Relaxed structures from a DFT study of the etch step (*CH2)2(*O)SiF + HCl(g) → (*CH2)(*O)SiClF + *CH3 (HCl breaking the Si-C back bond; CH2 in place of two of the site's O neighbours) on α-cristobalite SiO2(101) with 4.9 single silanols per nm²

They can include metastable forms and reference structures, such as a clean host or a free molecule. Learned potentials proposed many of the starting structures, and made any amorphous part.

A slab (C2ClFH20O61Si32), relaxed in r2SCAN+rVV10 with the first 40 atoms held:
117
Lattice="12.8567 0 0 -2.0524 12.6918 0 0 0 25" pbc="T T F"
H 7.08 2.814 6
H 3.353 5.987 6
H -0.375 9.16 6
H 8.755 12.333 6
H 1.73 0.184 6.474
H 10.859 3.357 6.474
H 7.132 6.53 6.474
H 3.405 9.703 6.474
O 5.86 1.102 7.332
O 2.133 4.275 7.332
O 11.262 7.448 7.332
O 7.535 10.621 7.332
Si 6.589 2.542 7.355
Si 2.862 5.715 7.355
Si -0.866 8.888 7.355
Si 8.264 12.061 7.355
Si 2.254 0.295 7.843
O 9.267 0.518 7.774
Si 11.383 3.467 7.843
O 5.539 3.691 7.774
Si 7.656 6.64 7.843
O 1.812 6.864 7.774
Si 3.929 9.813 7.843
O 10.941 10.037 7.774
O 0 2.816 7.898
O 9.129 5.989 7.898
O 5.402 9.162 7.898
O 1.675 12.335 7.898
Si 5.232 0.017 8.345
O 2.383 1.84 8.29
Si 1.505 3.19 8.345
O 11.512 5.013 8.29
Si 10.634 6.363 8.345
O 7.785 8.186 8.29
Si 6.907 9.536 8.345
O 4.058 11.358 8.29
O 7.806 2.577 8.414
O 4.078 5.75 8.414
O 0.351 8.923 8.414
O 9.481 12.096 8.414
Si 10.778 11.239 8.849
Si 9.1 1.713 8.862
O 10.407 2.669 8.866
Si 5.378 4.892 8.852
O 6.679 5.849 8.864
Si 1.649 8.064 8.851
O 2.954 9.018 8.866
O -0.774 12.191 8.864
O 5.242 0.63 9.839
O 1.568 3.915 9.784
O 10.665 7.011 9.82
O 6.92 10.151 9.835
O 1.448 7.488 10.348
O 10.561 10.674 10.346
O 8.881 1.144 10.367
O 5.204 4.312 10.353
O 0.322 2.147 11.17
Si 0.934 3.64 11.23
O 9.172 5.367 11.213
Si 4.532 0.438 11.282
Si 9.986 6.767 11.256
O 5.512 8.465 11.291
Si 6.264 9.901 11.282
O 1.695 11.704 11.285
O 3.458 1.656 11.497
O -0.177 4.76 11.575
O 8.993 7.989 11.598
O 5.232 11.092 11.622
O 11.051 0.811 11.829
Si 9.527 1.35 11.852
Si 5.684 4.489 11.89
Si 1.919 7.679 11.884
Si 11.084 10.852 11.867
O -0.328 10.162 12.045
O 7.166 3.886 12.129
O 3.391 7.053 12.107
O 9.59 2.943 12.186
Si 12.558 1.127 12.263
Si 8.718 4.289 12.341
O 5.771 6.046 12.301
O 2.051 9.241 12.277
O -1.563 12.409 12.261
H 6.248 1.601 12.432
O 2.083 3.747 12.364
O 11.139 6.75 12.39
Si 4.93 7.419 12.384
O 7.431 9.946 12.403
Si 1.193 10.608 12.368
C 5.777 0.628 12.615
Si 3.317 2.751 12.687
Si -0.398 5.88 12.732
O 4.656 3.654 12.824
O 0.871 6.878 12.822
Si 8.762 9.098 12.757
O 10.016 10.119 12.84
Si 5.1 12.139 12.866
C 8.694 0.392 13.195
H 5.278 0.717 13.586
H 7.401 12.4 13.588
O -0.207 1.834 13.734
O 8.943 4.947 13.816
O 1.369 11.31 13.827
O 5.053 8.063 13.883
H 8.455 1.09 14.007
H 0.673 1.81 14.137
O 2.909 1.996 14.078
H 9.855 4.93 14.14
O -0.746 5.136 14.139
H 3.151 1.068 14.178
H 5.935 8.283 14.21
O 8.434 8.378 14.176
F 4.768 11.248 14.155
H -0.414 4.238 14.251
H 8.784 7.494 14.329
H 1.744 10.745 14.521
H 3.714 8.706 14.892
Cl 2.711 8.986 15.689

A slab (C2ClFH20O61Si32), relaxed in r2SCAN+rVV10 with the first 40 atoms held:
117
Lattice="12.8567 0 0 -2.0524 12.6918 0 0 0 25" pbc="T T F"
H 7.08 2.814 6
H 3.353 5.987 6
H -0.375 9.16 6
H 8.755 12.333 6
H 1.73 0.184 6.474
H 10.859 3.357 6.474
H 7.132 6.53 6.474
H 3.405 9.703 6.474
O 5.86 1.102 7.332
O 2.133 4.275 7.332
O 11.262 7.448 7.332
O 7.535 10.621 7.332
Si 6.589 2.542 7.355
Si 2.862 5.715 7.355
Si -0.866 8.888 7.355
Si 8.264 12.061 7.355
Si 2.254 0.295 7.843
O 9.267 0.518 7.774
Si 11.383 3.467 7.843
O 5.539 3.691 7.774
Si 7.656 6.64 7.843
O 1.812 6.864 7.774
Si 3.929 9.813 7.843
O 10.941 10.037 7.774
O 0 2.816 7.898
O 9.129 5.989 7.898
O 5.402 9.162 7.898
O 1.675 12.335 7.898
Si 5.232 0.017 8.345
O 2.383 1.84 8.29
Si 1.505 3.19 8.345
O 11.512 5.013 8.29
Si 10.634 6.363 8.345
O 7.785 8.186 8.29
Si 6.907 9.536 8.345
O 4.058 11.358 8.29
O 7.806 2.577 8.414
O 4.078 5.75 8.414
O 0.351 8.923 8.414
O 9.481 12.096 8.414
Si 10.776 11.241 8.841
Si 9.102 1.712 8.865
O 10.407 2.67 8.865
Si 5.379 4.892 8.852
O 6.68 5.848 8.863
Si 1.649 8.064 8.852
O 2.952 9.02 8.865
O -0.772 12.187 8.868
O 5.215 0.623 9.845
O 1.566 3.913 9.783
O 10.678 7.019 9.816
O 6.933 10.152 9.834
O 5.212 4.302 10.349
O 10.527 10.674 10.332
O 8.913 1.139 10.374
O 1.447 7.495 10.35
O 0.391 2.107 11.188
Si 0.962 3.618 11.238
O 9.239 5.333 11.2
Si 4.567 0.437 11.32
Si 10.023 6.747 11.257
O 5.543 8.458 11.293
Si 6.295 9.889 11.289
O 1.773 11.677 11.373
O 3.478 1.631 11.588
O -0.167 4.712 11.606
O 9.008 7.946 11.619
O 5.273 11.088 11.635
O 11.106 0.793 11.829
Si 11.09 10.812 11.833
Si 9.577 1.329 11.857
Si 5.73 4.492 11.873
Si 1.961 7.648 11.879
O -0.317 10.111 11.934
O 3.434 7.021 12.044
O 7.21 3.874 12.086
O 9.632 2.918 12.202
Si 12.615 1.09 12.274
Si 8.759 4.267 12.328
O 5.824 6.045 12.278
O 2.074 9.207 12.31
O -1.519 12.356 12.275
H 6.341 1.611 12.359
O 2.123 3.753 12.352
O 11.186 6.743 12.38
Si 4.961 7.409 12.391
O 7.474 9.929 12.401
Si 1.181 10.542 12.358
C 5.856 0.657 12.598
Si 3.361 2.785 12.729
Si -0.365 5.86 12.739
O 4.719 3.659 12.829
O 0.923 6.833 12.819
Si 8.79 9.065 12.769
O 10.057 10.078 12.836
Si 5.149 12.139 12.873
C 8.758 0.363 13.203
H 5.386 0.804 13.576
H 7.461 12.358 13.58
O -0.134 1.771 13.753
O 8.96 4.938 13.802
O 5.022 8.023 13.882
O 1.184 11.118 13.9
H 8.537 1.058 14.022
H 0.76 1.811 14.124
H 9.866 4.918 14.143
H 0.383 11.594 14.143
O 2.912 2.15 14.16
O -0.73 5.158 14.163
H 5.869 8.293 14.25
O 8.497 8.367 14.202
F 4.77 11.269 14.159
H -0.342 4.295 14.339
H 8.763 7.45 14.322
H 3.524 1.68 14.744
H 2.243 11.897 15.209
Cl 4.558 0.12 16.105

A slab (C2ClFH20O61Si32), relaxed in r2SCAN+rVV10 with the first 40 atoms held:
117
Lattice="12.8567 0 0 -2.0524 12.6918 0 0 0 25" pbc="T T F"
H 7.08 2.814 6
H 3.353 5.987 6
H -0.375 9.16 6
H 8.755 12.333 6
H 1.73 0.184 6.474
H 10.859 3.357 6.474
H 7.132 6.53 6.474
H 3.405 9.703 6.474
O 5.86 1.102 7.332
O 2.133 4.275 7.332
O 11.262 7.448 7.332
O 7.535 10.621 7.332
Si 6.589 2.542 7.355
Si 2.862 5.715 7.355
Si -0.866 8.888 7.355
Si 8.264 12.061 7.355
Si 2.254 0.295 7.843
O 9.267 0.518 7.774
Si 11.383 3.467 7.843
O 5.539 3.691 7.774
Si 7.656 6.64 7.843
O 1.812 6.864 7.774
Si 3.929 9.813 7.843
O 10.941 10.037 7.774
O 0 2.816 7.898
O 9.129 5.989 7.898
O 5.402 9.162 7.898
O 1.675 12.335 7.898
Si 5.232 0.017 8.345
O 2.383 1.84 8.29
Si 1.505 3.19 8.345
O 11.512 5.013 8.29
Si 10.634 6.363 8.345
O 7.785 8.186 8.29
Si 6.907 9.536 8.345
O 4.058 11.358 8.29
O 7.806 2.577 8.414
O 4.078 5.75 8.414
O 0.351 8.923 8.414
O 9.481 12.096 8.414
Si 10.778 11.238 8.846
Si 9.101 1.713 8.863
O 10.407 2.669 8.865
Si 5.379 4.892 8.85
O 6.68 5.849 8.863
Si 1.649 8.064 8.851
O 2.952 9.02 8.866
O -0.774 12.19 8.865
O 5.217 0.634 9.839
O 1.574 3.916 9.782
O 10.677 7.016 9.818
O 6.916 10.159 9.834
O 5.214 4.301 10.347
O 1.448 7.481 10.344
O 10.554 10.656 10.335
O 8.898 1.142 10.371
O 0.356 2.135 11.174
Si 0.952 3.633 11.233
O 9.213 5.354 11.209
Si 4.546 0.451 11.303
Si 10.013 6.761 11.258
O 5.532 8.461 11.289
Si 6.284 9.891 11.291
O 1.746 11.698 11.339
O 3.466 1.652 11.565
O -0.168 4.742 11.584
O 9.01 7.972 11.61
O 5.252 11.077 11.665
O 11.087 0.8 11.822
Si 9.566 1.343 11.849
Si 11.105 10.827 11.844
Si 5.718 4.494 11.874
Si 1.953 7.653 11.872
O -0.309 10.122 11.994
O 7.198 3.876 12.102
O 3.425 7.026 12.06
O 9.624 2.933 12.188
O -1.527 12.381 12.229
Si 12.599 1.101 12.257
H 6.327 1.624 12.326
Si 8.747 4.278 12.332
O 5.818 6.048 12.273
O 2.069 9.213 12.285
O 2.101 3.758 12.364
O 11.171 6.751 12.387
Si 4.956 7.411 12.39
O 7.465 9.942 12.399
Si 1.202 10.573 12.362
C 5.838 0.677 12.58
Si 3.343 2.787 12.724
Si -0.372 5.872 12.732
O 4.696 3.671 12.824
O 0.91 6.854 12.821
Si 8.789 9.088 12.762
O 10.05 10.103 12.838
Si 5.132 12.167 12.864
C 8.74 0.385 13.2
H 5.365 0.841 13.554
H 7.443 12.383 13.581
O -0.152 1.777 13.739
O 8.959 4.935 13.81
O 1.332 11.262 13.831
O 5.048 8.03 13.881
H 8.516 1.085 14.014
H 0.734 1.752 14.131
H 9.868 4.914 14.142
O -0.728 5.151 14.15
O 2.915 2.137 14.154
H 5.918 8.231 14.24
O 8.483 8.38 14.192
F 4.742 11.34 14.198
H -0.339 4.284 14.31
H 8.788 7.476 14.321
H 3.471 1.485 14.597
H 1.203 10.718 14.61
H 3.529 12.123 15.481
Cl 4.941 0.248 16.254

A slab (C2ClFH20O61Si32), relaxed in r2SCAN+rVV10 with the first 40 atoms held:
117
Lattice="12.8567 0 0 -2.0524 12.6918 0 0 0 25" pbc="T T F"
H 7.08 2.814 6
H 3.353 5.987 6
H -0.375 9.16 6
H 8.755 12.333 6
H 1.73 0.184 6.474
H 10.859 3.357 6.474
H 7.132 6.53 6.474
H 3.405 9.703 6.474
O 5.86 1.102 7.332
O 2.133 4.275 7.332
O 11.262 7.448 7.332
O 7.535 10.621 7.332
Si 6.589 2.542 7.355
Si 2.862 5.715 7.355
Si -0.866 8.888 7.355
Si 8.264 12.061 7.355
Si 2.254 0.295 7.843
O 9.267 0.518 7.774
Si 11.383 3.467 7.843
O 5.539 3.691 7.774
Si 7.656 6.64 7.843
O 1.812 6.864 7.774
Si 3.929 9.813 7.843
O 10.941 10.037 7.774
O 0 2.816 7.898
O 9.129 5.989 7.898
O 5.402 9.162 7.898
O 1.675 12.335 7.898
Si 5.232 0.017 8.345
O 2.383 1.84 8.29
Si 1.505 3.19 8.345
O 11.512 5.013 8.29
Si 10.634 6.363 8.345
O 7.785 8.186 8.29
Si 6.907 9.536 8.345
O 4.058 11.358 8.29
O 7.806 2.577 8.414
O 4.078 5.75 8.414
O 0.351 8.923 8.414
O 9.481 12.096 8.414
Si 1.648 8.063 8.847
Si 10.778 11.24 8.841
Si 9.102 1.711 8.866
O 10.407 2.669 8.865
Si 5.378 4.894 8.853
O 6.681 5.848 8.864
O 2.95 9.021 8.867
O -0.771 12.188 8.866
O 1.575 3.934 9.77
O 10.657 7.014 9.821
O 6.96 10.16 9.827
O 5.2 0.6 9.858
O 1.435 7.478 10.337
O 10.557 10.658 10.328
O 8.914 1.13 10.373
O 5.203 4.326 10.358
O 0.402 2.136 11.166
Si 0.971 3.644 11.225
O 9.254 5.357 11.272
Si 10.034 6.773 11.287
O 5.521 8.484 11.257
Si 6.316 9.894 11.274
Si 4.595 0.469 11.357
O 1.805 11.715 11.514
O 3.511 1.664 11.614
O -0.163 4.732 11.591
O 5.295 11.101 11.608
O 9.032 7.981 11.659
O 11.125 0.806 11.804
Si 9.594 1.327 11.849
Si -1.734 10.837 11.826
Si 5.735 4.513 11.879
Si 1.973 7.623 11.853
O 3.452 7.005 11.995
O -0.293 10.108 11.956
O 7.207 3.874 12.059
Si 12.636 1.105 12.246
O 9.626 2.914 12.19
O -1.48 12.388 12.208
H 6.422 1.627 12.343
O 2.137 3.794 12.33
O 5.841 6.066 12.298
O 2.097 9.184 12.284
Si 8.751 4.26 12.357
O 11.226 6.778 12.379
Si 4.972 7.423 12.357
O 7.472 9.916 12.404
Si 1.202 10.52 12.396
C 5.916 0.69 12.602
Si 3.364 2.829 12.743
Si -0.349 5.866 12.74
O 4.724 3.698 12.849
O 0.953 6.828 12.825
Si 8.826 9.114 12.803
O 10.076 10.143 12.838
Si 5.184 12.141 12.854
C 8.8 0.34 13.204
H 5.466 0.864 13.586
H 7.509 12.331 13.557
O -0.12 1.778 13.728
O 8.868 4.848 13.862
O 5.16 8.024 13.852
H 8.594 1.029 14.032
H 4.889 8.93 14.038
O 1.202 11.032 13.967
H 0.769 1.787 14.115
F 4.782 11.2 14.103
O 2.89 2.224 14.173
H 9.752 5.031 14.202
O -0.697 5.156 14.16
H -0.379 4.256 14.292
O 8.715 8.499 14.29
H 7.954 7.947 14.489
H 0.718 10.465 14.575
H 3.479 1.725 14.757
H 2.027 12.053 15.074
Cl 4.506 0.176 16.019

A slab (C2ClFH20O61Si32), relaxed in r2SCAN+rVV10 with the first 40 atoms held:
117
Lattice="12.8567 0 0 -2.0524 12.6918 0 0 0 25" pbc="T T F"
H 7.08 2.814 6
H 3.353 5.987 6
H -0.375 9.16 6
H 8.755 12.333 6
H 1.73 0.184 6.474
H 10.859 3.357 6.474
H 7.132 6.53 6.474
H 3.405 9.703 6.474
O 5.86 1.102 7.332
O 2.133 4.275 7.332
O 11.262 7.448 7.332
O 7.535 10.621 7.332
Si 6.589 2.542 7.355
Si 2.862 5.715 7.355
Si -0.866 8.888 7.355
Si 8.264 12.061 7.355
Si 2.254 0.295 7.843
O 9.267 0.518 7.774
Si 11.383 3.467 7.843
O 5.539 3.691 7.774
Si 7.656 6.64 7.843
O 1.812 6.864 7.774
Si 3.929 9.813 7.843
O 10.941 10.037 7.774
O 0 2.816 7.898
O 9.129 5.989 7.898
O 5.402 9.162 7.898
O 1.675 12.335 7.898
Si 5.232 0.017 8.345
O 2.383 1.84 8.29
Si 1.505 3.19 8.345
O 11.512 5.013 8.29
Si 10.634 6.363 8.345
O 7.785 8.186 8.29
Si 6.907 9.536 8.345
O 4.058 11.358 8.29
O 7.806 2.577 8.414
O 4.078 5.75 8.414
O 0.351 8.923 8.414
O 9.481 12.096 8.414
O 10.41 2.656 8.847
Si 10.77 11.241 8.847
Si 9.099 1.712 8.861
Si 5.375 4.889 8.856
O 6.678 5.845 8.86
Si 1.647 8.059 8.856
O 2.952 9.018 8.869
O -0.769 12.179 8.866
O 1.644 3.962 9.753
O 10.726 7.025 9.808
O 6.865 10.155 9.845
O 5.271 0.564 9.871
O 1.449 7.457 10.345
O 10.457 10.732 10.346
O 8.915 1.175 10.388
O 5.208 4.289 10.353
O 0.547 2.11 11.097
Si 1.083 3.623 11.21
O 8.986 5.679 11.232
Si 4.639 0.299 11.339
Si 10.054 6.885 11.256
O 5.724 8.273 11.281
Si 6.326 9.774 11.314
O 1.824 11.557 11.349
O 3.556 1.487 11.612
O -0.096 4.649 11.592
O 9.256 8.226 11.6
O 11.174 0.946 11.692
Si 9.719 1.661 11.73
O 9.853 3.285 11.663
O -0.374 10.125 11.81
O 5.171 10.795 11.824
Si 11.08 10.907 11.823
Si 5.765 4.386 11.873
Si 1.941 7.594 11.883
O 7.279 3.825 11.998
O 3.457 7.066 12.032
H 6.755 0.998 12.235
Si -0.178 1.167 12.184
Si 8.788 4.388 12.182
O -1.469 12.443 12.216
O 2.265 3.721 12.31
O 5.776 5.908 12.387
O 11.205 6.662 12.371
Si 5.006 7.324 12.397
O 1.903 9.124 12.365
O 7.509 9.969 12.391
Si 1.093 10.511 12.353
C 5.956 0.388 12.663
Si 3.425 2.666 12.714
Si -0.35 5.772 12.728
O 4.822 3.47 12.827
O 0.955 6.716 12.826
Si 8.872 9.227 12.802
O 10.07 10.303 12.935
Si 4.586 11.456 13.169
C 9.087 1.275 13.399
H 5.585 0.931 13.538
H 9.147 0.213 13.607
O -0.122 1.906 13.646
H 8.11 1.659 13.678
O 9.041 4.755 13.744
F 3.395 10.584 13.758
O 0.883 11.217 13.817
O 5.096 8.025 13.854
H 9.966 4.807 14.026
H 9.821 1.753 14.058
H 0.74 1.864 14.086
O 2.958 1.985 14.127
O -0.736 5.03 14.128
H 3.062 1.028 14.185
H -0.445 4.112 14.206
O 8.543 8.462 14.193
H 5.966 8.139 14.252
H 9.149 7.795 14.522
H 1.501 10.926 14.491
Cl 5.814 11.316 14.803

A slab (C2ClFH20O61Si32), relaxed in r2SCAN+rVV10 with the first 40 atoms held:
117
Lattice="12.8567 0 0 -2.0524 12.6918 0 0 0 25" pbc="T T F"
H 7.08 2.814 6
H 3.353 5.987 6
H -0.375 9.16 6
H 8.755 12.333 6
H 1.73 0.184 6.474
H 10.859 3.357 6.474
H 7.132 6.53 6.474
H 3.405 9.703 6.474
O 5.86 1.102 7.332
O 2.133 4.275 7.332
O 11.262 7.448 7.332
O 7.535 10.621 7.332
Si 6.589 2.542 7.355
Si 2.862 5.715 7.355
Si -0.866 8.888 7.355
Si 8.264 12.061 7.355
Si 2.254 0.295 7.843
O 9.267 0.518 7.774
Si 11.383 3.467 7.843
O 5.539 3.691 7.774
Si 7.656 6.64 7.843
O 1.812 6.864 7.774
Si 3.929 9.813 7.843
O 10.941 10.037 7.774
O 0 2.816 7.898
O 9.129 5.989 7.898
O 5.402 9.162 7.898
O 1.675 12.335 7.898
Si 5.232 0.017 8.345
O 2.383 1.84 8.29
Si 1.505 3.19 8.345
O 11.512 5.013 8.29
Si 10.634 6.363 8.345
O 7.785 8.186 8.29
Si 6.907 9.536 8.345
O 4.058 11.358 8.29
O 7.806 2.577 8.414
O 4.078 5.75 8.414
O 0.351 8.923 8.414
O 9.481 12.096 8.414
O 10.411 2.657 8.847
Si 10.771 11.241 8.846
Si 9.099 1.713 8.859
Si 5.374 4.89 8.854
O 6.676 5.846 8.861
Si 1.646 8.058 8.852
O 2.951 9.017 8.87
O -0.768 12.179 8.865
O 1.647 3.967 9.75
O 10.708 7.024 9.812
O 5.277 0.558 9.877
O 6.892 10.135 9.853
O 5.192 4.288 10.347
O 1.427 7.446 10.333
O 10.469 10.725 10.344
O 8.915 1.172 10.382
O 0.556 2.106 11.079
Si 1.079 3.622 11.202
O 8.978 5.678 11.249
Si 4.614 0.297 11.332
Si 10.05 6.881 11.27
O 5.628 8.353 11.327
Si 6.35 9.802 11.333
O 1.79 11.556 11.309
O 3.549 1.502 11.592
O -0.107 4.636 11.584
O 9.267 8.228 11.631
O 11.178 0.954 11.678
Si 9.717 1.657 11.725
O 9.836 3.28 11.68
O 5.292 10.938 11.813
Si 11.074 10.908 11.826
Si 5.754 4.396 11.863
Si 1.912 7.574 11.87
O -0.391 10.103 11.856
O 7.26 3.819 11.98
O 3.427 7.044 12.017
Si -0.173 1.169 12.168
Si 8.766 4.384 12.192
O -1.46 12.446 12.2
O 2.255 3.725 12.31
Si 1.095 10.509 12.326
H 6.646 1.04 12.385
O 5.775 5.931 12.352
O 11.205 6.636 12.369
Si 4.969 7.323 12.402
O 1.878 9.108 12.35
O 7.513 9.916 12.434
C 5.861 0.357 12.723
Si 3.419 2.673 12.705
Si -0.359 5.745 12.736
O 4.81 3.488 12.824
O 0.941 6.702 12.827
Si 8.901 9.216 12.853
O 10.065 10.331 12.944
Si 4.605 11.465 13.168
C 9.088 1.217 13.378
H 9.134 0.144 13.529
H 5.412 0.815 13.609
O -0.113 1.907 13.631
F 3.56 10.36 13.644
H 8.119 1.603 13.681
O 8.955 4.722 13.764
O 1.046 11.304 13.76
O 5.17 7.886 13.912
H 9.83 1.647 14.059
H 0.758 1.887 14.057
O 2.951 1.979 14.112
H 9.843 4.938 14.076
O -0.709 4.998 14.136
H 3.089 1.026 14.176
H -0.492 4.057 14.172
H 4.618 8.618 14.202
O 8.789 8.49 14.289
H 7.956 8.067 14.513
H 0.894 10.78 14.55
Cl 5.751 11.387 14.872

A slab (C2ClFH20O61Si32), relaxed in r2SCAN+rVV10 with the first 40 atoms held:
117
Lattice="12.8567 0 0 -2.0524 12.6918 0 0 0 25" pbc="T T F"
H 7.08 2.814 6
H 3.353 5.987 6
H -0.375 9.16 6
H 8.755 12.333 6
H 1.73 0.184 6.474
H 10.859 3.357 6.474
H 7.132 6.53 6.474
H 3.405 9.703 6.474
O 5.86 1.102 7.332
O 2.133 4.275 7.332
O 11.262 7.448 7.332
O 7.535 10.621 7.332
Si 6.589 2.542 7.355
Si 2.862 5.715 7.355
Si -0.866 8.888 7.355
Si 8.264 12.061 7.355
Si 2.254 0.294 7.843
O 9.266 0.518 7.774
Si 11.383 3.467 7.843
O 5.539 3.691 7.774
Si 7.656 6.64 7.843
O 1.812 6.864 7.774
Si 3.929 9.813 7.843
O 10.942 10.037 7.774
O 0 2.816 7.898
O 9.129 5.989 7.898
O 5.402 9.162 7.898
O 1.675 12.335 7.898
Si 5.232 0.017 8.345
O 2.383 1.84 8.29
Si 1.505 3.19 8.345
O 11.512 5.013 8.29
Si 10.634 6.363 8.345
O 7.785 8.186 8.29
Si 6.907 9.536 8.345
O 4.058 11.358 8.29
O 7.806 2.577 8.414
O 4.078 5.75 8.414
O 0.351 8.923 8.414
O 9.48 12.096 8.414
O 10.408 2.658 8.848
Si 10.769 11.238 8.841
Si 9.098 1.71 8.856
Si 5.38 4.892 8.853
O 6.678 5.85 8.86
Si 1.649 8.059 8.851
O 2.95 9.021 8.868
O -0.775 12.184 8.868
O 1.607 3.931 9.774
O 10.739 7.057 9.796
O 6.871 10.19 9.832
O 5.241 0.565 9.874
O 1.48 7.415 10.324
O 10.462 10.668 10.317
O 8.92 1.15 10.374
O 5.247 4.293 10.353
O 9.128 5.596 11.206
O 0.584 2.163 11.304
Si 1.124 3.673 11.278
Si 10.093 6.88 11.251
O 5.753 8.334 11.279
Si 6.354 9.832 11.315
Si 4.636 0.379 11.373
O 1.786 11.664 11.468
O 11.237 0.843 11.565
O 3.603 1.61 11.646
O 9.195 8.155 11.613
Si 9.789 1.57 11.694
O 9.931 3.192 11.695
O -0.035 4.719 11.674
O -0.309 10.041 11.714
Si 5.864 4.426 11.849
Si 2.034 7.615 11.833
Si -1.714 10.817 11.77
O 5.206 10.849 11.845
O 7.362 3.818 11.962
O 3.533 7.034 11.986
O -1.409 12.36 12.135
Si -0.154 1.06 12.189
H 6.786 1.084 12.216
Si 8.886 4.328 12.172
O 2.065 9.173 12.203
O 2.348 3.827 12.322
O 5.915 5.964 12.316
Si 1.12 10.471 12.343
O 11.261 6.742 12.362
Si 5.071 7.338 12.369
O 7.562 10.024 12.369
C 5.995 0.473 12.655
Si 3.52 2.791 12.759
O 4.926 3.573 12.85
Si -0.281 5.893 12.759
O 1.033 6.824 12.837
Si 8.886 9.213 12.788
O 10.146 10.221 12.901
Si 4.588 11.531 13.165
C 9.214 1.114 13.367
H 9.284 0.044 13.532
H 5.618 1.008 13.533
H 8.241 1.478 13.685
O -0.137 1.629 13.729
O 9.119 4.713 13.734
F 3.347 10.711 13.734
O 5.122 8.006 13.843
O 0.747 10.913 13.862
H 9.954 1.586 14.023
H 10.037 4.781 14.03
O 3.238 2.187 14.238
O -0.684 5.258 14.208
H 5.984 8.147 14.249
O 8.521 8.501 14.201
H 2.401 1.726 14.349
H 12.461 1.006 14.413
H 9.105 7.82 14.543
H 1.479 10.998 14.475
H -0.091 4.603 14.585
Cl 5.769 11.332 14.833
